Relaxed structures: amorphous Pb50Bi28Nb12W10 oxide

A learned potential made each cell by melting and quenching, and DFT then relaxed it at 0 K.

A cell of the glass, with its volume free (Bi11Nb5O61Pb20W4), relaxed in r2SCAN+rVV10:
101
Lattice="12.0442 0 0 0 12.0442 0 0 0 12.0442" pbc="T T T"
O 7.011 5.489 0.08
O 2.449 0.592 0.336
Pb 4.571 0.898 0.34
O 4.164 3.101 0.255
Pb 11.614 2.76 0.41
Pb 3.873 7.337 0.39
O 10.796 4.878 0.496
W 5.631 4.331 0.587
O 9.414 9.6 0.606
O 4.079 10.044 0.596
O 6.638 3.016 1.314
Bi 0.056 6.328 1.307
Bi 8.07 8.078 1.255
O 6.567 10.331 1.445
O 1.752 8.823 1.651
Pb 9.02 4.699 1.96
O 4.997 5.223 1.97
O 9.83 6.978 2.013
W 5.002 9.992 2.231
O 0.68 11.367 2.262
O 10.42 2.571 2.412
Pb 10.147 10.808 2.381
Pb 1.985 1.063 2.526
O 5.051 8.243 2.577
O 0.663 4.135 2.872
O 3.373 10.878 2.958
Nb 1.363 9.754 3.205
O 8.515 9.11 3.262
O 11.578 9.171 3.388
Pb 8.139 1.809 3.55
Nb 11.421 3.325 3.896
O 5.771 10.632 3.92
O 10.179 4.9 4.04
Pb 6.016 6.629 4.173
Pb 10.18 7.558 4.245
O 8.415 11.719 4.152
O 2.27 8.493 4.346
O 0.341 1.682 4.383
Bi 2.303 6.327 4.545
Nb 7.711 10.069 4.768
Pb 4.29 12.03 4.856
O 6.341 1.536 5.025
O 9.645 2.365 5.127
O 1.309 10.853 5.071
O 7.175 4.086 5.236
O 4.215 6.701 5.423
O 6.773 8.402 5.366
Pb 11.289 11.958 5.466
O 9.3 9.726 5.694
O 11.993 3.906 5.828
O 0.658 7.007 5.836
O 4.509 3.695 5.946
Pb 1.898 2.65 6.093
W 6.091 2.937 6.166
Pb 9.348 4.234 6.188
O 2.319 5.007 6.467
O 3.903 10.607 6.519
Bi 1.707 9.347 6.592
O 6.905 10.756 6.639
O 11.657 9.888 7.137
Bi 5.59 9.142 7.289
O 5.466 1.454 7.427
Bi 0.431 5.511 7.358
Bi 8.211 0.295 7.563
O 11.861 0.773 7.616
Pb 4.166 5.545 7.631
Pb 9.64 8.786 7.604
O 6.9 3.447 7.798
O 1.228 2.96 8.238
O 9.982 2.638 8.314
Bi 3.625 11.944 8.292
O 1.865 10.684 8.508
O 9.416 10.885 8.497
W 11.678 2.338 8.919
O 0.178 7.549 8.883
O 7.09 8.659 8.908
Bi 11.829 11.087 8.925
O 4.314 3.56 8.982
O 4.892 10.446 9.015
Nb 5.792 2.342 9.243
O 2.204 5.702 9.16
O 7.361 0.94 9.392
O 11.613 3.847 10.017
O 4.661 1.082 10.15
O 11.813 1.142 10.248
Pb 9.367 4.342 10.231
Bi 6.837 6.743 10.176
Nb 1.284 7.055 10.28
Bi 2.852 4.036 10.646
O 2.569 8.296 10.583
Pb 6.455 10.181 10.579
O 6.657 3.146 10.726
Pb 10.231 8.819 10.756
O 8.652 7.367 11.14
O 4.543 5.321 11.167
O 5.813 8.094 11.371
O 9.514 2.704 11.626
O 11.861 7.573 11.6
Pb 7.824 1.389 11.78
O 1.609 5.717 11.803
Pb 1.855 10.453 11.979

A cell of the glass, with its volume free (Bi11Nb5O61Pb20W4), relaxed in r2SCAN+rVV10:
101
Lattice="12.4634 0 0 0 12.4634 0 0 0 12.4634" pbc="T T T"
O 8.841 8.608 0.059
O 7.224 10.952 0.142
O 4.807 8.637 0.306
Pb 2.317 2.644 0.366
Bi 8.946 4.026 0.423
Bi 2.587 9.943 0.379
O 3.525 6.496 0.477
O 1.109 8.493 0.613
O 7.011 2.976 0.836
Bi 9.154 11.398 0.933
O 8.207 5.853 1.212
O 8.644 0.988 1.47
O 5.913 0.476 1.599
Bi 0.1 0.165 1.875
Bi 5.961 10.245 1.894
O 1.748 11.293 1.918
Nb 4.393 7.352 1.979
O 1.57 1.673 2.273
W 6.81 1.839 2.298
O 11.141 2.217 2.323
O 5.259 5.675 2.479
O 6.159 8.115 2.516
O 3.571 9.122 2.569
O 7.975 10.558 2.673
O 8.497 3.15 2.851
O 5.444 2.731 3.049
Pb 3.412 12.454 3.067
Pb 3.518 4.46 3.2
W 9.706 1.769 3.283
Pb 7.418 6.295 3.261
O 3.038 6.773 3.305
O 9.952 12.373 3.449
O 7.566 1.089 3.893
O 0.299 0.164 4.096
Bi 2.09 8.692 4.058
O 5.715 11.08 4.157
O 9.719 7.172 4.338
Pb 0.808 2.417 4.415
Bi 7.768 11.421 4.573
O 10.537 9.966 4.843
O 2.772 10.941 4.751
O 10.26 2.116 4.943
O 2.751 1.23 5.061
O 4.099 4.281 5.318
W 9.565 8.555 5.41
O 7.833 9.039 5.38
Bi 11.125 12.088 5.542
Pb 4.886 2.228 5.581
O 3.369 8.378 5.661
Pb 4.628 10.18 6.009
Nb 1.855 12.159 6.064
Pb 4.656 6.233 6.287
O 0.394 10.857 6.288
O 0.472 1.085 6.566
O 0.256 6.72 6.82
O 1.302 3.92 7.144
O 9.914 8.141 7.114
O 3.002 11.81 7.373
Bi 12.095 2.795 7.739
O 10.191 11.225 7.702
O 2.992 6.266 7.765
O 5.141 2.183 7.866
Nb 1.136 5.708 7.947
Pb 6.198 0.194 8.002
O 6.194 5.595 8.079
Bi 7.536 7.241 8.103
O 8.981 5.666 8.205
Pb 11.896 9.957 8.191
Pb 2.643 8.42 8.68
O 8.007 1.101 8.757
Pb 7.579 3.986 8.835
O 12.073 4.761 9.07
Pb 10.145 0.395 9.187
O 0.056 11.905 9.202
Pb 3.706 3.006 9.273
Pb 10.68 6.649 9.344
O 0.529 2.158 9.543
O 1.103 6.951 9.527
O 5.417 8.35 9.737
O 2.944 0.893 9.96
O 8.232 7.514 10.087
O 6.071 12.095 10.181
Nb 1.194 0.298 10.393
O 4.302 5.881 10.508
Pb 7.65 10.247 10.525
O 5.227 2.325 10.916
O 2.986 8.234 10.949
Pb 7.551 1.288 11.007
O 9.237 11.837 11.016
Pb 11.85 3.433 11.079
O 7.646 4.483 11.2
W 4.805 7.469 11.16
O 1.703 11.198 11.237
Pb 4.48 0.271 11.559
O 9.993 5.925 11.629
Bi 1.543 6.759 11.873
O 6.384 6.836 11.939
Nb 8.417 6.983 11.934
O 0.633 1.192 12.036
O 1.05 4.258 12.175
Pb 5.51 4.339 12.159

A cell of the glass, with its volume free (Bi11Nb5O61Pb20W4), relaxed in r2SCAN+rVV10:
101
Lattice="12.6631 0 0 0 12.6631 0 0 0 12.6631" pbc="T T T"
O 11.515 0.543 0.173
O 6.549 11.832 0.225
O 3.865 2 0.419
Pb 10.268 2.583 0.504
O 12.145 3.844 0.993
Bi 6.411 9.677 1.14
Pb 8.296 0.083 1.309
O 7.529 7.787 1.275
O 11.251 10.319 1.25
O 4.521 4.352 1.731
O 4.387 7.238 1.744
O 6.743 2.125 1.858
O 8.286 10.481 1.876
Bi 6.183 6.223 1.987
Pb 12.453 12.214 2.095
O 8.984 3.938 2.249
Bi 4.678 2.41 2.583
O 11.47 1.596 2.933
Bi 0.174 3.174 2.934
Pb 3.055 5.81 2.853
Bi 10.004 9.773 2.882
Nb 7.872 2.898 3.326
O 10.576 11.68 3.462
O 5.902 9.021 3.61
O 8.555 1.292 3.919
Bi 9.833 5.46 3.947
O 6.078 3.393 3.977
O 3.009 3.594 4.073
O 11.609 4.286 4.208
O 4.663 6.119 4.448
O 7.863 7.081 4.444
O 8.475 4.099 4.819
W 7.151 8.677 4.809
O 8.352 10.016 4.823
Pb 10.508 0.713 4.87
O 1.229 2.249 5.617
Pb 6.029 4.794 5.703
Pb 4.016 7.826 5.702
W 2.506 3.475 5.832
O 1.806 5.088 6.112
O 10.322 5.917 6.076
O 4.352 3.222 6.3
O 6.276 8.616 6.37
Pb 11.722 7.766 6.631
O 10.669 11.201 6.812
Pb 11.413 4.155 6.926
O 9.483 8.419 7.017
Bi 8.838 10.393 7.321
O 4.668 6.483 7.373
O 1.7 10.718 7.487
Pb 8.523 6.438 7.563
Pb 5.342 11.684 7.592
O 1.989 7.89 7.67
O 2.421 3.001 7.891
Pb 1.496 0.746 8.027
O 3.78 0.547 8.056
O 12.207 5.969 8.147
O 9.523 4.03 8.354
O 4.216 9.84 8.397
Bi 4.427 2.572 8.462
W 2.425 9.451 8.48
Pb 1.708 5.754 8.625
O 11.805 8.549 8.799
Bi 11.787 10.828 8.779
Nb 5.046 6.536 9.178
O 9.696 10.687 9.294
O 9.754 6.505 9.51
Pb 9.677 1.063 9.56
O 6.73 7.166 9.611
O 6.154 11.644 9.63
O 11.744 0.335 9.792
O 4.85 4.799 9.758
O 3.757 7.595 9.996
Nb 11.587 7.134 10.117
O 1.804 9.679 10.104
Nb 9.757 4.506 10.153
O 1.658 0.454 10.328
O 3.471 2.454 10.529
O 0.779 6.852 10.637
O 10.486 2.806 10.776
Pb 4.92 10.218 10.843
O 11.365 5.274 10.984
O 8.231 4.662 11.107
O 11.794 10.828 11.106
Pb 6.538 0.585 11.2
O 8.798 0.149 11.425
O 10.958 8.148 11.491
Pb 9.443 10.515 11.549
Nb 0.066 12.62 11.521
Bi 7.721 7.108 11.648
O 3.929 12.368 11.616
W 2.939 1.175 11.711
Pb 0.571 4.033 11.688
O 6.838 9.148 11.708
Pb 2.707 7.338 12.019
Bi 4.732 4.185 12.069
O 2.844 5.129 12.085
O 5.964 6.045 12.419
O 1.288 1.504 12.523
Pb 0.09 9.365 12.533
O 1.087 11.482 12.584

A cell of the glass, with its volume free (Bi12Nb4O60Pb20W4), relaxed in r2SCAN+rVV10:
100
Lattice="12.273 0 0 0 12.273 0 0 0 12.273" pbc="T T T"
O 11.299 7.942 0.274
O 8.306 2.284 0.415
Pb 0.717 6.182 0.402
Pb 0.145 2.378 0.626
O 5.083 2.119 0.848
O 8.678 9.103 0.816
O 2.385 1.695 0.866
Pb 4.528 12.186 1.014
Nb 3.408 3.331 1.125
O 6.799 12.007 1.18
O 1.583 4.14 1.299
Pb 5.438 6.033 1.311
O 6.953 4.427 1.421
Pb 9.5 6.988 1.36
Bi 10.519 10.18 1.673
Pb 1.592 11.416 2.033
O 11.905 0.347 2.059
Pb 6.85 2.314 2.202
O 11.755 5.772 2.275
Bi 7.072 10.139 2.267
O 0.231 9.837 2.692
O 4.343 9.987 2.706
O 3.962 3.751 2.813
O 11.881 2.799 2.882
Pb 3.194 8.174 2.917
O 10.239 8.426 2.945
O 8.947 11.02 2.977
O 4.408 0.521 3.264
Bi 0.654 4.54 3.526
O 7.311 7.633 3.473
Pb 0.029 7.902 3.701
Nb 12.055 1.03 3.89
O 1.422 0.132 4.13
Pb 9.24 4.971 4.29
Pb 3.17 2.146 4.413
O 6.622 10.917 4.367
O 4.509 7.308 4.524
Bi 4.504 11.059 4.581
O 10.724 0.164 4.745
Pb 8.367 0.167 4.781
Nb 6.327 6.967 4.866
O 2.236 9.077 4.884
O 6.754 5.144 5.025
Pb 9.07 8.921 5.028
O 11.551 4.915 5.194
O 0.216 2.367 5.368
O 11.384 8.907 5.517
O 9.399 6.746 5.565
O 9.44 3.321 5.934
O 4.165 0.793 6.235
O 3.743 3.909 6.211
Bi 0.688 10.255 6.161
O 6.857 7.904 6.362
Nb 11.192 3.245 6.496
Pb 5.955 3.65 6.605
Bi 3.018 7.839 6.572
Pb 11.351 6.884 6.858
O 4.27 9.433 6.864
O 8.631 11.677 7.252
O 1.216 8.661 7.423
O 11.006 1.834 7.738
O 9.484 8.915 7.7
O 2.138 11.49 7.688
W 3.238 0.58 7.764
Bi 2.562 4.19 7.908
O 11.615 4.519 7.866
O 6.07 5.41 7.888
Pb 8.005 6.638 7.983
O 2.183 2.037 8.057
O 11.345 11.032 8.181
Pb 5.814 9.831 8.301
W 9.613 10.59 8.29
Pb 8.638 1.973 8.736
O 4.405 0.302 9.043
O 3.162 6.98 9.123
O 4.15 3.801 9.163
O 6.51 7.818 9.244
Pb 12.098 0.918 9.434
O 9.663 4.045 9.704
O 11.783 6.416 9.663
O 4.001 9.69 9.848
W 11.348 4.606 9.925
Bi 5.279 5.547 9.906
O 0.32 3.311 9.996
O 9.068 10.532 9.99
O 7.241 0.847 10.327
O 10.025 1.115 10.262
W 3.053 8.283 10.391
O 6.72 3.923 10.459
Bi 11.136 8.33 10.49
O 9.166 7.456 10.584
Pb 5.323 2.059 10.667
O 1.372 8.688 10.838
Bi 7.409 8.45 11.169
O 11.279 4.854 11.741
Bi 8.601 0.346 11.805
O 3.88 7.659 11.83
Bi 8.197 4.393 11.928
O 6.892 6.512 11.93
O 4.134 4.606 12.231

A cell of the glass, with its volume free (Bi11Nb5O61Pb20W4), relaxed in r2SCAN+rVV10:
101
Lattice="12.3758 0 0 0 12.3758 0 0 0 12.3758" pbc="T T T"
O 5.743 7.035 0.174
O 9.934 10.687 0.25
O 0.373 5.594 0.379
W 7.523 7.188 0.436
O 0.984 2.381 0.7
O 10.887 3.599 0.723
O 9.769 7.727 0.92
Bi 5.951 1.031 1.181
O 10.812 0.994 1.152
O 5.028 11.507 1.223
O 3.69 1.517 1.308
Bi 11.548 11.18 1.502
O 5.158 4.569 1.663
O 2.827 6.324 1.804
Bi 3.216 3.631 1.888
Pb 1.655 8.32 2.09
Pb 8.171 10.281 2.081
Bi 12.227 4.644 2.199
O 7.473 7.257 2.236
O 11.547 9.112 2.364
Pb 3.035 11.886 2.425
O 10.337 5.612 2.496
Bi 4.808 6.579 2.527
W 10.638 7.449 2.511
O 0.075 6.843 2.872
O 10.024 11.467 2.941
Pb 9.253 1.205 3.152
O 7.247 12.2 3.167
O 4.025 2.72 3.784
O 5.499 9.436 3.782
O 1.733 0.956 3.883
O 9.712 7.822 3.986
O 2.446 8.397 4.078
O 4.533 12.119 4.133
Nb 6.084 11.093 4.327
O 4.171 5.657 4.407
O 8.015 9.904 4.382
O 1.466 3.8 4.451
Nb 2.503 2.385 4.9
Pb 7.45 7.782 4.867
Pb 2.041 6.172 5.092
O 10.245 1.103 5.16
Pb 5.426 4.088 5.319
Pb 9.988 9.948 5.41
Bi 0.408 12.207 5.461
Pb 3.547 9.433 5.611
Pb 10.874 4.757 6.189
O 6.201 11.161 6.183
O 1.812 10.872 6.347
O 3.717 2.903 6.362
O 1.644 1.307 6.486
O 8.781 8.488 6.639
Nb 9.753 0.838 6.948
Pb 6.097 1.134 6.896
O 8.939 11.565 6.855
O 8.818 5.208 6.951
O 3.241 7.559 6.978
O 8.201 1.994 7.129
O 11.629 0.179 7.289
O 1.627 5.161 7.316
O 4.889 5.084 7.417
O 10.8 2.925 7.543
Pb 2.996 12.203 7.661
O 11.257 6.288 7.843
Nb 4.531 6.782 8.112
O 6.055 7.751 8.137
Pb 7.391 10.188 8.088
Pb 9.008 6.956 8.22
Pb 3.158 3.772 8.366
Bi 0.868 6.784 8.384
Pb 8.821 3.491 8.729
O 6.596 12.312 8.764
Bi 12.076 1.697 8.92
O 5.311 2.368 8.916
O 10.022 1.045 9.058
O 1.447 11.929 9.313
O 3.705 6.31 9.72
O 9.006 10.754 9.962
Nb 6.036 1.173 10.119
O 0.789 5.636 10.156
O 7.778 1.923 10.397
O 2.574 9.526 10.418
O 4.499 12.357 10.61
O 11.458 3.074 10.722
W 1.426 10.803 10.751
Bi 9.142 0.273 10.991
Bi 9.918 9.219 11.104
O 12.231 10.004 11.122
O 12.05 0.678 11.181
Pb 11.075 5.272 11.24
Pb 2.968 1.549 11.458
Pb 5.531 4.56 11.634
Pb 5.383 10.531 11.607
Bi 2.286 6.171 11.681
O 5.339 2.246 11.757
O 7.856 8.697 11.788
O 6.981 12.254 11.848
O 3.216 4.272 11.939
O 8.118 5.681 12.126
O 2.026 11.659 12.202
W 11.769 2.087 12.364

A cell of the glass, with its volume free (Bi11Nb5O61Pb20W4), relaxed in r2SCAN+rVV10:
101
Lattice="12.1052 0 0 0 12.1052 0 0 0 12.1052" pbc="T T T"
O 2.811 6.141 0.027
W 4.371 7.411 0.003
O 11.609 2.136 0.097
O 4.842 9.116 0.436
Pb 1.8 2.017 0.498
O 9.599 9.196 0.455
Pb 11.165 10.761 0.484
Pb 7.742 10.643 0.557
O 2.424 11.805 0.566
W 5.713 1.681 0.685
Pb 9.496 1.824 0.938
Bi 7.668 5.503 1.535
O 5.159 0.28 1.684
O 6.393 2.901 1.762
O 7.638 7.598 1.759
Pb 3.559 4.929 1.942
O 3.955 7.171 1.94
O 11.51 6.748 2.028
Pb 3.739 10.664 1.959
Pb 11.443 4.445 2.527
Bi 1.366 7.556 2.562
O 10.247 11.028 2.584
Pb 9.771 8.287 2.7
O 1.185 1.844 2.842
O 1.576 5.39 3.025
O 9.186 5.284 3.093
O 6.096 5.607 3.102
Pb 6.089 7.879 3.258
O 0.108 8.988 3.722
Pb 8.547 12.029 3.695
Pb 11.991 11.389 3.978
O 3.293 0.371 4.284
W 2.242 1.812 4.28
O 3.226 3.297 4.283
O 10.374 0.805 4.646
O 11.502 4.052 4.735
Bi 5.62 4.195 4.749
O 1.926 7.452 4.682
O 8.032 7.448 4.794
O 7.906 10.152 4.855
Bi 9.189 5.574 5.207
Pb 1.507 5.256 5.398
O 8.86 3.269 5.468
O 4.494 5.689 5.631
Pb 3.952 8.283 5.609
O 11.73 6.855 5.722
Nb 0.422 8.577 5.665
O 1.236 1.741 5.753
O 11.353 10.146 5.815
Bi 10.744 2.381 5.969
O 7.169 4.957 6.047
Nb 7.882 8.804 6.213
O 2.06 9.502 6.246
Pb 6.675 12.052 6.478
O 4.812 10.663 6.771
Bi 2.943 11.509 6.76
O 6.29 8.061 6.901
O 5.89 2.854 7.051
O 9.459 8.265 7.087
Nb 7.813 3.313 7.232
O 8.77 1.603 7.356
O 3.422 7.299 7.522
O 7.741 10.356 7.536
Pb 5.408 6.141 7.733
O 0.148 8.482 7.728
O 3.272 1.415 7.978
O 8.84 4.634 8.035
Pb 10.532 10.054 7.991
Pb 10.98 6.566 8.094
Bi 1.093 1.338 8.527
O 6.219 0.272 8.692
Bi 2.17 8.31 8.929
O 2.408 10.958 8.922
Bi 5.121 2.044 8.976
Pb 5.983 9.965 9.065
O 7.36 2.8 9.184
O 10.944 1.818 9.28
O 0.934 3.286 9.302
O 1.166 6.432 9.456
Bi 8.726 1.136 9.614
O 7.75 7.197 9.64
O 10.413 8.262 9.874
Pb 8.187 4.844 10.28
Bi 2.354 4.939 10.307
O 10.632 4.892 10.284
O 3.977 7.55 10.329
O 1.571 0.731 10.542
Nb 11.387 3.201 10.585
O 7.733 9.751 10.691
Nb 8.81 8.096 10.813
W 2.663 11.239 10.796
O 4.408 11.444 10.794
O 9.365 2.78 11.05
O 2.145 9.578 11.216
O 0.765 4.345 11.588
O 7.018 1.121 11.704
Pb 11.62 6.62 11.654
O 4.404 2.434 11.844
O 9.222 6.575 11.934
O 9.482 12.019 11.939
O 5.782 6.354 12.083
